Relaxed structures from a DFT study of interstitial N at the coincidence interface of Si-terminated CoSi2(111) with Ru(0001)

They can include metastable forms and reference structures, such as a clean host or a free molecule. Learned potentials proposed many of the starting structures, and made any amorphous part.

A slab (Co35NRu52Si70), relaxed in r2SCAN with the first 34 atoms held:
158
Lattice="9.3964 3.255 0 -7.5171 6.51 0 0 0 34.78" pbc="T T F"
Ru 3.912 2.855 12.574
Ru 2.38 4.944 12.574
Ru 4.955 5.226 12.574
Ru -1.651 2.217 12.725
Ru 1.214 2.445 12.683
Ru 6.659 3.095 12.683
Ru -4.788 6.826 12.725
Ru 0.772 7.237 12.725
Ru 3.374 7.486 12.683
Ru -3.25 4.467 12.837
Ru -0.377 4.727 12.837
Ru -2.039 7.086 12.837
Ru 9.387 3.257 13.3
Si -0.111 2.362 14.631
Si -5.432 5.419 14.631
Si -1.889 5.427 14.641
Si -0.124 8.499 14.631
Si 3.792 1.951 14.658
Si 1.656 5.5 14.658
Si 5.798 5.575 14.658
Co 3.749 4.342 14.96
Co 1.771 1.116 15.12
Co 7.531 4.242 15.12
Co 1.944 7.668 15.12
Co -3.706 4.341 15.526
Co -0.04 4.396 15.526
Co -1.921 7.544 15.526
Si 1.897 3.27 16.08
Si 5.603 3.274 16.08
Si 9.387 3.257 16.092
Si 3.747 6.482 16.08
Si -1.857 3.215 16.226
Si -3.821 6.505 16.226
Si 0.011 6.56 16.226
N -6.091 5.83 5.609
Ru 1.285 1.05 6.391
Ru -4.516 5.127 6.416
Ru 1.89 8.094 6.396
Ru -3.033 2.953 6.526
Ru -0.313 3.14 6.526
Ru 2.444 3.412 6.51
Ru 5.203 3.674 6.508
Ru 7.874 3.962 6.501
Ru -1.908 5.446 6.53
Ru 0.867 5.684 6.525
Ru 3.615 5.853 6.501
Ru -3.404 7.713 6.516
Ru -0.724 7.923 6.526
Ru -1.596 2.255 8.549
Ru 1.116 2.487 8.534
Ru 3.906 2.74 8.522
Ru 6.676 2.987 8.526
Ru 9.388 3.254 8.522
Ru 2.278 4.998 8.521
Ru 5.068 5.285 8.521
Ru -4.778 6.753 8.527
Ru 3.459 7.543 8.498
Ru -3.172 4.535 8.581
Ru -0.466 4.749 8.567
Ru -2.01 6.997 8.572
Ru 0.701 7.255 8.56
Ru 2.43 3.394 10.548
Ru 5.231 3.673 10.542
Ru 3.589 5.966 10.538
Ru 1.273 0.892 10.643
Ru -3.042 2.961 10.643
Ru 0.826 5.657 10.645
Ru -3.453 7.658 10.631
Ru 2.009 8.212 10.643
Ru -0.302 3.166 10.693
Ru 7.984 3.911 10.662
Ru -4.647 5.178 10.665
Ru -1.887 5.435 10.734
Ru -0.732 7.938 10.691
Si 3.747 4.341 17.514
Si 1.846 1.096 17.562
Si 7.508 4.318 17.562
Si 1.887 7.61 17.562
Si -3.769 4.337 17.752
Si -0.009 4.345 17.752
Si -1.895 7.597 17.752
Co 1.915 3.241 18.367
Co 5.614 3.304 18.368
Co 9.384 3.255 18.36
Co 3.711 6.477 18.368
Co -1.885 3.209 18.473
Co -3.813 6.529 18.473
Co 0.025 6.538 18.473
Si 0.026 2.156 19.181
Si 3.765 2.191 19.204
Si -5.68 5.4 19.182
Si -1.891 5.425 19.213
Si 1.877 5.396 19.204
Si 5.599 5.43 19.205
Si -0.019 8.718 19.182
Si 1.875 3.249 20.704
Si 5.625 3.264 20.704
Si 9.384 3.253 20.693
Si 3.737 6.503 20.704
Si -1.892 3.251 20.761
Si -3.774 6.509 20.76
Si -0.012 6.511 20.761
Co -0.002 2.16 21.476
Co 3.753 2.174 21.496
Co -5.663 5.415 21.477
Co -1.893 5.422 21.503
Co 1.867 5.412 21.496
Co 5.614 5.426 21.497
Co -0.014 8.691 21.477
Si 1.869 1.076 22.242
Si 3.744 4.336 22.25
Si 7.504 4.343 22.243
Si 1.859 7.589 22.243
Si -3.781 4.338 22.251
Si -0.012 4.328 22.25
Si -1.888 7.597 22.251
Si -0.01 2.161 23.786
Si 3.748 2.164 23.799
Si -5.656 5.416 23.786
Si -1.894 5.418 23.802
Si 1.864 5.415 23.799
Si 5.621 5.421 23.799
Si -0.014 8.679 23.787
Co 1.869 1.074 24.544
Co 7.504 4.338 24.545
Co 1.86 7.586 24.545
Co -3.776 4.335 24.552
Co -0.015 4.328 24.552
Co 3.744 4.332 24.551
Co -1.889 7.589 24.552
Si -1.895 3.248 25.342
Si 1.866 3.242 25.335
Si 5.628 3.247 25.334
Si -3.768 6.502 25.341
Si -0.014 6.497 25.342
Si 3.742 6.502 25.334
Si 1.866 9.756 25.327
Si 1.866 1.076 26.849
Si 7.502 4.334 26.849
Si 1.862 7.586 26.85
Si -3.773 4.333 26.853
Si -0.017 4.332 26.853
Si 3.743 4.332 26.855
Si -1.894 7.586 26.853
Co -1.894 3.245 27.63
Co 1.865 3.243 27.62
Co 5.624 3.246 27.62
Co -3.773 6.501 27.628
Co -0.015 6.499 27.63
Co 3.742 6.5 27.62
Co 1.865 9.755 27.613
Si -0.014 2.159 28.275
Si 3.745 2.16 28.276
Si -5.654 5.415 28.274
Si -1.894 5.415 28.283
Si 1.864 5.414 28.277
Si 5.622 5.416 28.276
Si -0.013 8.671 28.275

A slab (Co35NRu52Si70), relaxed in r2SCAN with the first 34 atoms held:
158
Lattice="9.3964 3.255 0 -7.5171 6.51 0 0 0 34.78" pbc="T T F"
Ru 3.912 2.855 12.574
Ru 2.38 4.944 12.574
Ru 4.955 5.226 12.574
Ru -1.651 2.217 12.725
Ru 1.214 2.445 12.683
Ru 6.659 3.095 12.683
Ru -4.788 6.826 12.725
Ru 0.772 7.237 12.725
Ru 3.374 7.486 12.683
Ru -3.25 4.467 12.837
Ru -0.377 4.727 12.837
Ru -2.039 7.086 12.837
Ru 9.387 3.257 13.3
Si -0.111 2.362 14.631
Si -5.432 5.419 14.631
Si -1.889 5.427 14.641
Si -0.124 8.499 14.631
Si 3.792 1.951 14.658
Si 1.656 5.5 14.658
Si 5.798 5.575 14.658
Co 3.749 4.342 14.96
Co 1.771 1.116 15.12
Co 7.531 4.242 15.12
Co 1.944 7.668 15.12
Co -3.706 4.341 15.526
Co -0.04 4.396 15.526
Co -1.921 7.544 15.526
Si 1.897 3.27 16.08
Si 5.603 3.274 16.08
Si 9.387 3.257 16.092
Si 3.747 6.482 16.08
Si -1.857 3.215 16.226
Si -3.821 6.505 16.226
Si 0.011 6.56 16.226
Ru 1.298 0.908 6.505
Ru -3.038 2.942 6.517
Ru -0.306 3.17 6.52
Ru 2.449 3.412 6.503
Ru 5.206 3.676 6.503
Ru 7.95 3.931 6.504
Ru -4.631 5.183 6.52
Ru -1.886 5.424 6.523
Ru 0.841 5.671 6.517
Ru 3.6 5.932 6.503
Ru -3.463 7.665 6.517
Ru -0.721 7.922 6.518
Ru 2.006 8.181 6.504
Ru -1.592 2.255 8.539
Ru 1.123 2.482 8.517
Ru 3.912 2.736 8.513
Ru 6.674 2.993 8.517
Ru 9.388 3.256 8.533
Ru 2.28 5.003 8.514
Ru 5.059 5.282 8.514
Ru -4.779 6.754 8.539
Ru 0.709 7.266 8.539
Ru 3.455 7.546 8.517
Ru -3.184 4.534 8.562
Ru -0.466 4.749 8.562
Ru -2.012 6.995 8.561
Ru 2.43 3.394 10.542
Ru 5.231 3.674 10.542
Ru 3.588 5.96 10.542
Ru -3.04 2.961 10.634
Ru 0.824 5.664 10.634
Ru -3.448 7.659 10.634
Ru 1.266 0.893 10.66
Ru -0.296 3.168 10.681
Ru 7.978 3.916 10.661
Ru -4.642 5.178 10.681
Ru -1.888 5.428 10.722
Ru -0.728 7.937 10.682
Ru 2.003 8.217 10.661
Si 3.75 4.342 17.512
Si 1.847 1.095 17.562
Si 7.509 4.317 17.562
Si 1.889 7.611 17.562
Si -3.767 4.337 17.754
Si -0.006 4.346 17.754
Si -1.895 7.597 17.755
Co 1.919 3.241 18.364
Co 5.616 3.303 18.367
Co 9.385 3.254 18.361
Co 3.715 6.478 18.364
Co -1.881 3.209 18.47
Co -3.814 6.528 18.472
Co 0.027 6.54 18.472
Si 0.03 2.155 19.176
Si 3.768 2.191 19.202
Si -5.679 5.399 19.183
Si -1.89 5.426 19.211
Si 1.88 5.397 19.194
Si 5.601 5.432 19.197
Si -0.018 8.718 19.186
Si 1.883 3.251 20.701
Si 5.629 3.267 20.705
Si 9.384 3.253 20.695
Si 3.739 6.508 20.7
Si -1.885 3.26 20.758
Si -3.772 6.509 20.761
Si -0.012 6.515 20.76
Co 0.005 2.165 21.468
Co 3.761 2.173 21.495
Co -5.662 5.414 21.481
Co -1.891 5.429 21.499
Co 1.868 5.418 21.483
Co 5.621 5.435 21.487
Co -0.016 8.69 21.486
Si 1.874 1.078 22.241
Si 3.749 4.342 22.236
Si 7.511 4.347 22.234
Si -3.776 4.344 22.261
Si -0.01 4.333 22.253
Si -1.887 7.597 22.279
Si 1.86 7.59 22.256
Si 0.005 2.168 23.778
Si 3.763 2.171 23.794
Si -5.657 5.411 23.793
Si -1.895 5.422 23.785
Si 1.86 5.422 23.783
Si 5.629 5.437 23.785
Si -0.019 8.676 23.794
Co 1.89 1.077 24.542
Co 7.513 4.349 24.526
Co 3.746 4.354 24.527
Co -3.765 4.342 24.57
Co -0.018 4.344 24.553
Co -1.893 7.578 24.606
Co 1.851 7.58 24.566
Si 1.881 3.248 25.303
Si -1.889 3.25 25.345
Si 5.626 3.293 25.298
Si 9.392 3.254 25.307
Si 3.743 6.516 25.341
Si -3.775 6.498 25.356
Si -0.013 6.504 25.369
Si 1.909 1.067 26.845
Si 0.014 4.302 26.805
Si 7.513 4.321 26.816
Si 3.743 4.363 26.819
Si -3.761 4.291 26.858
Si 1.828 7.561 26.874
Si -1.87 7.698 26.854
Co 1.86 3.261 27.585
Co 5.623 3.261 27.601
Co 3.745 6.52 27.638
Co 1.89 9.754 27.582
Co -1.894 3.171 27.654
Co -3.749 6.498 27.678
Co -0.05 6.5 27.73
Si 0.039 2.117 28.228
Si 3.715 2.279 28.244
Si -5.667 5.44 28.217
N -1.964 6.487 28.185
Si 1.88 5.411 28.276
Si 5.589 5.382 28.261
Si 0.026 8.773 28.265
Si -1.45 4.963 28.705

A slab (Co35NRu52Si70), relaxed in r2SCAN with the first 34 atoms held:
158
Lattice="9.3964 3.255 0 -7.5171 6.51 0 0 0 34.78" pbc="T T F"
Ru 3.912 2.855 12.574
Ru 2.38 4.944 12.574
Ru 4.955 5.226 12.574
Ru -1.651 2.217 12.725
Ru 1.214 2.445 12.683
Ru 6.659 3.095 12.683
Ru -4.788 6.826 12.725
Ru 0.772 7.237 12.725
Ru 3.374 7.486 12.683
Ru -3.25 4.467 12.837
Ru -0.377 4.727 12.837
Ru -2.039 7.086 12.837
Ru 9.387 3.257 13.3
Si -0.111 2.362 14.631
Si -5.432 5.419 14.631
Si -1.889 5.427 14.641
Si -0.124 8.499 14.631
Si 3.792 1.951 14.658
Si 1.656 5.5 14.658
Si 5.798 5.575 14.658
Co 3.749 4.342 14.96
Co 1.771 1.116 15.12
Co 7.531 4.242 15.12
Co 1.944 7.668 15.12
Co -3.706 4.341 15.526
Co -0.04 4.396 15.526
Co -1.921 7.544 15.526
Si 1.897 3.27 16.08
Si 5.603 3.274 16.08
Si 9.387 3.257 16.092
Si 3.747 6.482 16.08
Si -1.857 3.215 16.226
Si -3.821 6.505 16.226
Si 0.011 6.56 16.226
Ru 1.298 0.908 6.505
Ru -3.039 2.942 6.517
Ru -0.306 3.17 6.52
Ru 2.449 3.412 6.504
Ru 5.206 3.676 6.503
Ru 7.95 3.931 6.504
Ru -4.631 5.183 6.52
Ru -1.886 5.425 6.523
Ru 0.841 5.671 6.517
Ru 3.6 5.933 6.504
Ru -3.463 7.665 6.517
Ru -0.722 7.922 6.519
Ru 2.006 8.181 6.504
Ru -1.592 2.255 8.539
Ru 1.123 2.482 8.517
Ru 3.912 2.736 8.513
Ru 6.674 2.993 8.517
Ru 9.387 3.256 8.533
Ru 2.28 5.003 8.514
Ru 5.059 5.282 8.514
Ru -4.779 6.754 8.539
Ru 0.709 7.266 8.539
Ru 3.455 7.546 8.518
Ru -3.184 4.534 8.562
Ru -0.466 4.75 8.562
Ru -2.012 6.995 8.561
Ru 2.43 3.394 10.542
Ru 5.231 3.674 10.542
Ru 3.588 5.96 10.542
Ru -3.04 2.961 10.634
Ru 0.824 5.664 10.635
Ru -3.448 7.659 10.634
Ru 1.266 0.893 10.66
Ru -0.296 3.168 10.681
Ru 7.978 3.916 10.661
Ru -4.642 5.178 10.681
Ru -1.888 5.428 10.723
Ru -0.728 7.937 10.682
Ru 2.003 8.217 10.661
Si 3.749 4.341 17.512
Si 1.848 1.095 17.561
Si 7.511 4.317 17.563
Si 1.89 7.61 17.562
Si -3.765 4.336 17.755
Si -0.006 4.345 17.755
Si -1.893 7.598 17.754
Co 1.917 3.24 18.364
Co 5.616 3.305 18.367
Co 9.388 3.254 18.36
Co 3.716 6.476 18.366
Co -1.881 3.208 18.473
Co -3.811 6.528 18.471
Co 0.028 6.54 18.472
Si 0.03 2.153 19.18
Si 3.769 2.191 19.199
Si -5.677 5.398 19.182
Si -1.888 5.425 19.211
Si 1.881 5.395 19.195
Si 5.602 5.431 19.205
Si -0.017 8.721 19.181
Si 1.879 3.245 20.701
Si 5.629 3.267 20.703
Si 3.743 6.501 20.703
Si 1.874 9.76 20.695
Si -1.886 3.251 20.762
Si -3.769 6.503 20.758
Si -0.013 6.511 20.76
Co 0.003 2.159 21.476
Co 3.759 2.168 21.489
Co -5.653 5.409 21.48
Co -1.891 5.42 21.499
Co 1.868 5.41 21.484
Co 5.622 5.431 21.501
Co -0.012 8.694 21.478
Si 1.875 1.073 22.244
Si 3.749 4.334 22.239
Si 1.862 7.588 22.238
Si -3.772 4.337 22.282
Si -0.009 4.327 22.256
Si 7.51 4.345 22.259
Si -1.882 7.594 22.258
Si 0.002 2.161 23.783
Si 3.766 2.154 23.789
Si -5.643 5.409 23.787
Si -1.886 5.42 23.785
Si 1.867 5.409 23.781
Si 5.629 5.434 23.8
Si -0.01 8.694 23.788
Co 1.887 1.063 24.547
Co 3.755 4.322 24.53
Co 1.862 7.586 24.532
Co -3.756 4.348 24.61
Co -0.015 4.33 24.559
Co 7.507 4.359 24.568
Co -1.878 7.578 24.562
Si 1.88 3.232 25.311
Si 5.638 3.243 25.336
Si 9.388 3.252 25.315
Si -0.002 6.501 25.346
Si 3.718 6.48 25.303
Si -1.887 3.253 25.375
Si -3.756 6.515 25.359
Si 1.91 1.06 26.848
Si 0.043 4.33 26.811
Si 3.751 4.316 26.822
Si -1.841 7.59 26.848
Si 1.884 7.599 26.819
Si -3.847 4.259 26.859
Si 7.501 4.383 26.877
Co -0.005 0.026 27.593
Co 1.868 3.236 27.595
Co 5.635 3.212 27.628
Co 3.747 6.49 27.61
Co -1.905 3.286 27.741
Co -3.749 6.489 27.678
Co 0.059 6.55 27.655
Si 3.725 2.176 28.23
N -2.85 4.95 28.194
Si 0.038 8.736 28.247
Si 0.001 2.169 28.256
Si 5.564 5.331 28.282
Si -5.756 5.391 28.253
Si 1.925 5.382 28.254
Si -1.271 5.27 28.708

A slab (Co35NRu52Si70), relaxed in r2SCAN with the first 34 atoms held:
158
Lattice="9.3964 3.255 0 -7.5171 6.51 0 0 0 34.78" pbc="T T F"
Ru 3.912 2.855 12.574
Ru 2.38 4.944 12.574
Ru 4.955 5.226 12.574
Ru -1.651 2.217 12.725
Ru 1.214 2.445 12.683
Ru 6.659 3.095 12.683
Ru -4.788 6.826 12.725
Ru 0.772 7.237 12.725
Ru 3.374 7.486 12.683
Ru -3.25 4.467 12.837
Ru -0.377 4.727 12.837
Ru -2.039 7.086 12.837
Ru 9.387 3.257 13.3
Si -0.111 2.362 14.631
Si -5.432 5.419 14.631
Si -1.889 5.427 14.641
Si -0.124 8.499 14.631
Si 3.792 1.951 14.658
Si 1.656 5.5 14.658
Si 5.798 5.575 14.658
Co 3.749 4.342 14.96
Co 1.771 1.116 15.12
Co 7.531 4.242 15.12
Co 1.944 7.668 15.12
Co -3.706 4.341 15.526
Co -0.04 4.396 15.526
Co -1.921 7.544 15.526
Si 1.897 3.27 16.08
Si 5.603 3.274 16.08
Si 9.387 3.257 16.092
Si 3.747 6.482 16.08
Si -1.857 3.215 16.226
Si -3.821 6.505 16.226
Si 0.011 6.56 16.226
N 0.713 7.256 5.535
Ru 0.856 5.583 6.449
Ru 2.082 8.234 6.443
Ru 1.27 0.899 6.492
Ru -3.042 2.943 6.521
Ru -0.291 3.169 6.517
Ru 2.445 3.45 6.495
Ru 5.2 3.655 6.499
Ru 7.935 4.023 6.514
Ru -4.642 5.192 6.516
Ru -1.959 5.371 6.529
Ru 3.688 5.898 6.507
Ru -3.438 7.649 6.505
Ru -0.811 7.958 6.457
Ru 1.131 2.479 8.518
Ru 3.907 2.729 8.512
Ru 6.673 2.991 8.505
Ru 9.388 3.26 8.521
Ru 2.287 5.017 8.502
Ru 5.071 5.273 8.526
Ru -4.783 6.762 8.54
Ru -2.005 6.994 8.544
Ru 3.459 7.544 8.508
Ru -1.592 2.269 8.552
Ru -3.192 4.53 8.573
Ru -0.462 4.752 8.55
Ru 0.711 7.26 8.582
Ru 2.433 3.401 10.539
Ru 5.234 3.668 10.543
Ru -3.04 2.962 10.645
Ru 0.829 5.658 10.631
Ru 3.589 5.962 10.555
Ru -3.444 7.655 10.631
Ru 1.265 0.896 10.657
Ru -0.293 3.174 10.679
Ru 7.987 3.917 10.679
Ru -4.646 5.179 10.681
Ru -1.885 5.434 10.742
Ru -0.732 7.935 10.677
Ru 2 8.217 10.655
Si 3.748 4.342 17.513
Si 1.848 1.096 17.562
Si 7.508 4.318 17.562
Si 1.888 7.611 17.562
Si -3.767 4.337 17.752
Si -0.008 4.346 17.752
Si -1.894 7.597 17.752
Co 1.916 3.242 18.367
Co 5.615 3.303 18.368
Co 9.386 3.256 18.36
Co 3.713 6.477 18.368
Co -1.884 3.21 18.473
Co -3.811 6.529 18.473
Co 0.027 6.538 18.473
Si 0.027 2.156 19.181
Si 3.766 2.191 19.204
Si -5.678 5.4 19.182
Si -1.889 5.425 19.213
Si 1.879 5.397 19.203
Si 5.601 5.431 19.205
Si -0.017 8.719 19.182
Si 1.878 3.249 20.704
Si 5.627 3.265 20.704
Si 9.386 3.254 20.693
Si 3.739 6.504 20.704
Si -1.89 3.252 20.761
Si -3.772 6.51 20.76
Si -0.009 6.511 20.761
Co 0.001 2.161 21.476
Co 3.756 2.175 21.496
Co -5.661 5.416 21.477
Co -1.89 5.423 21.503
Co 1.87 5.413 21.496
Co 5.617 5.427 21.497
Co -0.011 8.692 21.477
Si 1.872 1.077 22.242
Si 3.747 4.337 22.25
Si 7.507 4.343 22.243
Si 1.861 7.59 22.243
Si -3.778 4.339 22.25
Si -0.01 4.329 22.25
Si -1.886 7.598 22.251
Si -0.007 2.162 23.786
Si 3.752 2.165 23.799
Si -5.653 5.417 23.786
Si -1.891 5.42 23.802
Si 1.867 5.416 23.798
Si 5.624 5.422 23.799
Si -0.011 8.68 23.786
Co 1.872 1.075 24.544
Co 7.507 4.339 24.545
Co 1.863 7.587 24.545
Co -3.773 4.336 24.552
Co -0.012 4.329 24.552
Co 3.747 4.333 24.551
Co -1.885 7.59 24.552
Si -1.892 3.249 25.341
Si 1.869 3.243 25.334
Si 5.631 3.248 25.334
Si -3.765 6.503 25.34
Si -0.011 6.498 25.342
Si 3.745 6.503 25.334
Si 1.869 9.757 25.327
Si 1.869 1.077 26.849
Si 7.506 4.335 26.849
Si 1.866 7.587 26.85
Si -3.769 4.334 26.853
Si -0.013 4.333 26.853
Si 3.747 4.333 26.855
Si -1.89 7.587 26.853
Co -1.891 3.246 27.629
Co 1.869 3.244 27.62
Co 5.628 3.247 27.62
Co -3.769 6.502 27.628
Co -0.011 6.5 27.63
Co 3.746 6.501 27.62
Co 1.869 9.756 27.613
Si -0.01 2.16 28.275
Si 3.749 2.161 28.277
Si -5.65 5.416 28.275
Si -1.891 5.416 28.283
Si 1.868 5.415 28.277
Si 5.626 5.417 28.277
Si -0.01 8.672 28.276
